Relaxed surfaces of NaN3Sc4 (R-3m)

Miller indices refer to the conventional cell with roughly a = 3.2 Å, c = 40.3 Å. A slab's termination, or an adsorbate's site, needn't be the most stable one. Unless it was free, the lattice is the bulk crystal's, which may come from another functional.

A (0001) slab (3 N, 1 Na and 4 Sc atoms, net moment 0.4 μB), relaxed in r2SCAN with the first 4 atoms held:
8
Lattice="3.2142 0 0 -1.6071 2.7836 0 0 0 25.6286" pbc="T T F"
N 0 0 11.216
Sc 1.607 0.928 12.466
N 0 1.856 13.867
Sc 0 0 14.981
Sc 0 0 7.461
N 1.607 0.928 8.561
Sc 0 1.856 9.969
Na 1.607 0.928 18.059

A (01-18) slab (15 N, 5 Na and 20 Sc atoms), relaxed in r2SCAN:
40
Lattice="3.2142 0 0 0 15.7808 0 0 0 26.096" pbc="T T F"
Sc 0 5.886 7.585
Na 1.607 9.412 7.607
N 1.607 4.574 7.885
Sc 0 2.918 8.183
N 1.607 1.446 8.305
Sc 0 15.72 8.52
N 1.607 14.086 8.583
Sc 0 12.728 8.728
Sc 1.607 4.759 10.08
N 0 3.291 10.338
Na 0 8.056 10.362
Sc 1.607 1.66 10.538
N 0 0.097 10.665
Sc 1.607 14.342 10.845
N 0 12.663 10.889
Sc 1.607 11.237 11.119
Sc 0 3.401 12.549
N 1.607 1.953 12.794
Sc 0 0.288 12.9
Na 1.607 6.619 13.049
N 1.607 14.51 13.048
Sc 0 12.95 13.197
N 1.607 11.285 13.302
Sc 0 9.838 13.547
Sc 1.607 2.001 14.978
N 0 0.575 15.208
Sc 1.607 14.678 15.252
N 0 13.141 15.432
Sc 1.607 11.579 15.558
Na 0 5.182 15.735
N 0 9.947 15.757
Sc 1.607 8.479 16.016
Sc 0 0.51 17.369
N 1.607 14.933 17.514
Sc 0 13.299 17.577
N 1.607 11.792 17.791
Sc 0 10.32 17.913
N 1.607 8.664 18.21
Na 1.607 3.826 18.49
Sc 0 7.351 18.51

A (0 1 -1 11) slab (15 N, 5 Na and 20 Sc atoms, net moment 0.4 μB), relaxed in r2SCAN with the first 16 atoms held:
40
Lattice="3.2142 0 0 1.6071 17.2657 0 0 0 25.0739" pbc="T T F"
Na 1.607 0.811 10.888
N 1.607 5.385 11.94
Sc 3.214 3.938 12.03
Sc 3.214 7.064 12.02
N 1.607 8.621 12.011
Sc 3.214 10.178 12.002
Sc 3.214 13.304 11.992
N 1.607 11.857 12.082
Na 1.607 16.431 13.134
N 3.214 3.74 14.185
Sc 1.607 8.533 14.247
Sc 1.607 11.658 14.237
Sc 1.607 2.293 14.275
Sc 1.607 5.418 14.265
N 3.214 6.976 14.256
N 3.214 10.211 14.327
N 1.607 8.665 7.52
Sc 3.214 16.393 7.455
Sc 3.214 7.296 7.553
Sc 3.214 10.318 7.625
N 1.607 11.853 7.576
Sc 3.214 13.345 7.634
N 1.607 15.044 7.563
Na 3.214 2.717 8.086
N 3.214 7.024 9.685
Sc 1.607 5.582 9.774
Sc 1.607 8.69 9.801
N 3.214 10.24 9.771
Sc 1.607 11.809 9.811
N 3.214 13.456 9.81
Sc 1.607 14.949 9.751
Na 3.214 14.806 15.539
Sc 3.214 3.859 16.401
Sc 3.214 6.899 16.415
N 1.607 2.172 16.47
N 1.607 5.354 16.462
N 1.607 8.535 16.506
Sc 3.214 9.908 16.49
Sc 3.214 0.818 16.558
Na 1.607 12.875 17.877

A (10-14) slab (12 N, 4 Na and 16 Sc atoms, net moment 0.9 μB), relaxed in r2SCAN with the first 18 atoms held:
32
Lattice="3.2142 0 0 0 14.4121 0 0 0 30.2878" pbc="T T F"
Sc 0 5.52 12.328
Sc 1.607 8.176 12.58
Sc 0 10.845 12.829
N 1.607 4.405 13.585
Na 0 0 13.799
N 0 7.206 13.799
N 1.607 10.007 14.013
Sc 0 3.567 14.769
Sc 1.607 6.237 15.018
Sc 0 8.892 15.27
Sc 1.607 11.561 15.519
N 0 5.122 16.275
Na 1.607 0.717 16.489
N 1.607 7.923 16.489
N 0 10.724 16.702
Sc 1.607 4.284 17.458
Sc 0 6.953 17.707
Sc 1.607 9.609 17.96
Sc 0 9.052 7.521
Na 0 12.34 7.594
N 1.607 8.369 8.668
Sc 0 7.439 10.036
Sc 1.607 10.09 10.069
Na 1.607 13.439 10.733
N 1.607 6.461 11.157
N 0 9.226 11.306
N 1.607 5.896 18.979
N 0 8.664 19.139
Sc 0 5.011 20.161
Sc 1.607 7.675 20.254
N 0 6.703 21.613
Sc 1.607 5.989 22.733

A (01-15) slab (12 N, 4 Na and 16 Sc atoms, net moment 0.2 μB), relaxed in r2SCAN with the first 11 atoms held:
32
Lattice="3.2142 0 0 1.6071 14.6784 0 0 0 25.7241" pbc="T T F"
Sc 3.214 4.86 11.057
N 1.607 3.38 11.542
Sc 3.214 1.9 12.027
N 1.607 0.278 12.464
Sc 1.607 6.953 12.732
Na 3.214 10.28 12.862
Sc 1.607 13.606 12.992
N 3.214 5.603 13.26
Sc 1.607 3.98 13.697
N 3.214 2.5 14.182
Sc 1.607 1.021 14.667
Na 3.214 11.747 6.855
Sc 1.607 8.486 7.434
N 3.214 7.245 7.957
Sc 1.607 5.661 8.542
N 3.214 4.227 8.945
Sc 1.607 2.777 9.466
N 3.214 1.198 9.887
Na 1.607 11.194 9.936
Sc 3.214 7.839 10.079
Sc 3.214 14.562 10.285
N 1.607 6.439 10.589
N 1.607 14.126 15.138
Sc 3.214 5.996 15.401
Sc 3.214 12.725 15.671
N 1.607 4.696 15.835
Na 1.607 9.374 16.009
Sc 3.214 3.115 16.255
N 1.607 1.672 16.774
Sc 3.214 0.243 17.185
N 3.214 13.356 17.787
Sc 1.607 12.13 18.315
